Relaxed crystal structures

Ti4B2N3 (P-3m1), relaxed in r2SCAN:
{"group": "P-3m1", "cell": {"a": 2.99, "c": 10.66}, "sites": [["Ti", "2c", 0, 0, 0.3472], ["Ti", "2d", "1/3", "2/3", 0.1145], ["B", "2d", "1/3", "2/3", 0.496], ["N", "1a", 0, 0, 0], ["N", "2d", "1/3", "2/3", 0.772]]}

ScHf2TiN4 (Cmmm), relaxed in PBEsol:
{"group": "Cmmm", "cell": {"a": 6.263, "b": 8.834, "c": 3.129}, "sites": [["Sc", "2a", 0, 0, 0], ["Ti", "2b", 0.5, 0, 0], ["Hf", "4f", 0.25, 0.25, 0.5], ["N", "4h", 0.2572, 0, 0.5], ["N", "4i", 0, 0.2529, 0]]}

MgTi3N4 (Pm-3m), relaxed in PBEsol:
{"group": "Pm-3m", "cell": {"a": 4.211}, "sites": [["Mg", "1a", 0, 0, 0], ["Ti", "3c", 0, 0.5, 0.5], ["N", "1b", 0.5, 0.5, 0.5], ["N", "3d", 0.5, 0, 0]]}

Sc2HfTiN4 (R-3m), relaxed in PBEsol:
{"group": "R-3m", "cell": {"a": 3.114, "c": 30.548}, "sites": [["Ti", "3a", 0, 0, 0], ["Hf", "3b", 0, 0, 0.5], ["Sc", "6c", 0, 0, 0.253], ["N", "6c", 0, 0, 0.3719], ["N", "6c", 0, 0, 0.1247]]}
